Relaxed crystal structures

Na2Ba2UO2S4 (P-1), relaxed in r2SCAN+rVV10:
{"group": "P-1", "cell": {"a": 6.347, "b": 6.691, "c": 6.748, "alpha": 81.29, "beta": 67.3, "gamma": 73.06}, "sites": [["Na", "2i", 0.1346, 0.4073, 0.2099], ["Ba", "2i", 0.4192, 0.8098, 0.3242], ["U", "1a", 0, 0, 0], ["O", "2i", 0.2348, 0.0883, 0.0462], ["S", "2i", 0.1012, 0.2002, 0.6166], ["S", "2i", 0.3246, 0.6592, 0.8199]]}

BaB2O4 (C2), relaxed in r2SCAN+rVV10:
{"group": "C2", "cell": {"a": 7.003, "b": 4.395, "c": 6.494, "beta": 104.94}, "sites": [["Ba", "2a", 0, 0, 0], ["B", "4c", 0.7334, 0.9208, 0.3928], ["O", "4c", 0.7016, 0.0146, 0.1924], ["O", "4c", 0.7299, 0.6037, 0.4263]]}

BaV2O6 (C2/m), relaxed in r2SCAN+rVV10:
{"group": "C2/m", "cell": {"a": 9.036, "b": 3.689, "c": 6.807, "beta": 90.64}, "sites": [["Ba", "2a", 0, 0, 0], ["V", "4i", 0.6488, 0, 0.3786], ["O", "4i", 0.7191, 0, 0.1557], ["O", "4i", 0.4679, 0, 0.3144], ["O", "4i", 0.1724, 0, 0.438]]}

BaNb2O6 (C2/m), relaxed in r2SCAN+rVV10:
{"group": "C2/m", "cell": {"a": 9.579, "b": 3.944, "c": 6.894, "beta": 87.12}, "sites": [["Ba", "2a", 0, 0, 0], ["Nb", "4i", 0.6489, 0, 0.3834], ["O", "4i", 0.7199, 0, 0.1401], ["O", "4i", 0.4638, 0, 0.315], ["O", "4i", 0.1733, 0, 0.4386]]}

BaBeB2O5 (C2), relaxed in r2SCAN+rVV10:
{"group": "C2", "cell": {"a": 5.747, "b": 8.321, "c": 4.469, "beta": 103.22}, "sites": [["Ba", "2b", 0, 0.235, 0.5], ["Be", "2a", 0, 0.6268, 0], ["B", "4c", 0.1681, 0.9093, 0.87], ["O", "2a", 0, -0.0101, 0], ["O", "4c", 0.171, 0.7473, 0.8577], ["O", "4c", 0.3234, 0.0032, 0.7567]]}

BaBeTiO4 (P3), relaxed in r2SCAN+rVV10:
{"group": "P3", "cell": {"a": 5.246, "c": 4.025}, "sites": [["Ba", "1c", "2/3", "1/3", 0.5], ["Ti", "1b", "1/3", "2/3", 0.0332], ["Be", "1a", 0, 0, -0.0086], ["O", "1b", "1/3", "2/3", 0.4846], ["O", "3d", 0.2929, 0, -0.008]]}

BaMgB2O5 (C2), relaxed in r2SCAN+rVV10:
{"group": "C2", "cell": {"a": 6.414, "b": 9.191, "c": 3.958, "beta": 97.82}, "sites": [["Ba", "2b", 0, 0.22, 0.5], ["Mg", "2a", 0, 0.6218, 0], ["B", "4c", 0.1721, 0.9127, 0.8723], ["O", "2a", 0, -0.018, 0], ["O", "4c", 0.2057, 0.7677, 0.9128], ["O", "4c", 0.302, -0.0017, 0.7145]]}

BaPdB2O5 (C2), relaxed in r2SCAN:
{"group": "C2", "cell": {"a": 6.828, "b": 9.257, "c": 3.942, "beta": 89.55}, "sites": [["Ba", "2b", 0, 0.24, 0.5], ["Pd", "2a", 0, 0.6412, 0], ["B", "4c", 0.1806, 0.9254, 0.9565], ["O", "2a", 0, -0.002, 0], ["O", "4c", 0.2082, 0.7897, 0.0813], ["O", "4c", 0.326, -0.0092, 0.7823]]}

BaZnB2O5 (C2), relaxed in r2SCAN+rVV10:
{"group": "C2", "cell": {"a": 6.281, "b": 9.141, "c": 4.085, "beta": 99.12}, "sites": [["Ba", "2b", 0, 0.22, 0.5], ["Zn", "2a", 0, 0.6211, 0], ["B", "4c", 0.1719, 0.911, 0.8723], ["O", "2a", 0, -0.0203, 0], ["O", "4c", 0.211, 0.7656, 0.9096], ["O", "4c", 0.2999, -0.0035, 0.7115]]}
